Relaxed crystal structures

CaPtP (Pmc21), relaxed in r2SCAN+rVV10:
{"group": "Pmc2_1", "cell": {"a": 4.327, "b": 8.309, "c": 6.513}, "sites": [["Ca", "2a", 0, 0.0867, 0], ["Ca", "2a", 0, 0.3726, 0.434], ["Pt", "2b", 0.5, 0.1576, 0.6853], ["Pt", "2b", 0.5, 0.3317, 0.0657], ["P", "2b", 0.5, 0.1164, 0.3166], ["P", "2b", 0.5, 0.4285, 0.7386]]}

BaPtP (P-6m2), relaxed in r2SCAN+rVV10:
{"group": "P-6m2", "cell": {"a": 4.145, "c": 4.82}, "sites": [["Ba", "1a", 0, 0, 0], ["Pt", "1d", "1/3", "2/3", 0.5], ["P", "1f", "2/3", "1/3", 0.5]]}

CaPtP (P-6m2), relaxed in r2SCAN+rVV10:
{"group": "P-6m2", "cell": {"a": 4.029, "c": 4.203}, "sites": [["Ca", "1a", 0, 0, 0], ["Pt", "1d", "1/3", "2/3", 0.5], ["P", "1f", "2/3", "1/3", 0.5]]}

K2PtP (Cmcm), relaxed in r2SCAN+rVV10:
{"group": "Cmcm", "cell": {"a": 9.622, "b": 7.465, "c": 5.642}, "sites": [["K", "8g", 0.1717, 0.648, 0.25], ["Pt", "4a", 0, 0, 0], ["P", "4c", 0, 0.2471, 0.25]]}

Na2PtP (Cmcm), relaxed in r2SCAN+rVV10:
{"group": "Cmcm", "cell": {"a": 8.595, "b": 6.707, "c": 5.487}, "sites": [["Na", "8g", 0.1778, 0.6526, 0.25], ["Pt", "4a", 0, 0, 0], ["P", "4c", 0, 0.277, 0.25]]}

Ca2PtCuP2 (P-6m2), relaxed in r2SCAN+rVV10:
{"group": "P-6m2", "cell": {"a": 4.007, "c": 8.211}, "sites": [["Ca", "2g", 0, 0, 0.2531], ["Pt", "1c", "1/3", "2/3", 0], ["P", "1e", "2/3", "1/3", 0], ["Cu", "1f", "2/3", "1/3", 0.5], ["P", "1d", "1/3", "2/3", 0.5]]}

CaTlP (P4/nmm), relaxed in r2SCAN+rVV10:
{"group": "P4/nmm", "origin": 2, "cell": {"a": 4.146, "c": 9.245}, "sites": [["Tl", "2c", 0.25, 0.25, 0.0651], ["P", "2c", 0.25, 0.25, 0.3374], ["Ca", "2c", 0.25, 0.25, 0.6494]]}

CaYPt2P2 (P-6m2), relaxed in r2SCAN+rVV10:
{"group": "P-6m2", "cell": {"a": 4.073, "c": 8.045}, "sites": [["Y", "1a", 0, 0, 0], ["Ca", "1b", 0, 0, 0.5], ["Pt", "2h", "1/3", "2/3", 0.2437], ["P", "2i", "2/3", "1/3", 0.2423]]}

Li2PtP (P63/mmc), relaxed in r2SCAN:
{"group": "P6_3/mmc", "cell": {"a": 4.043, "c": 8.141}, "sites": [["Li", "4f", "1/3", "2/3", 0.5809], ["Pt", "2b", 0, 0, 0.25], ["P", "2c", "1/3", "2/3", 0.25]]}

Li5Pt2P2 (R-3m), relaxed in r2SCAN:
{"group": "R-3m", "cell": {"a": 4.108, "c": 25.492}, "sites": [["Li", "3a", 0, 0, 0], ["P", "6c", 0, 0, 0.0915], ["Li", "6c", 0, 0, 0.1953], ["Li", "6c", 0, 0, 0.296], ["Pt", "6c", 0, 0, 0.4132]]}

NaCaPt2P2 (P-6m2), relaxed in r2SCAN+rVV10:
{"group": "P-6m2", "cell": {"a": 3.979, "c": 8.566}, "sites": [["Ca", "1a", 0, 0, 0], ["Na", "1b", 0, 0, 0.5], ["Pt", "2h", "1/3", "2/3", 0.2477], ["P", "2i", "2/3", "1/3", 0.2463]]}

NaCaPt2P2 (P-6m2), relaxed in PBEsol:
{"group": "P-6m2", "cell": {"a": 3.972, "c": 8.621}, "sites": [["Ca", "1a", 0, 0, 0], ["Na", "1b", 0, 0, 0.5], ["Pt", "2h", "1/3", "2/3", 0.2455], ["P", "2i", "2/3", "1/3", 0.2418]]}
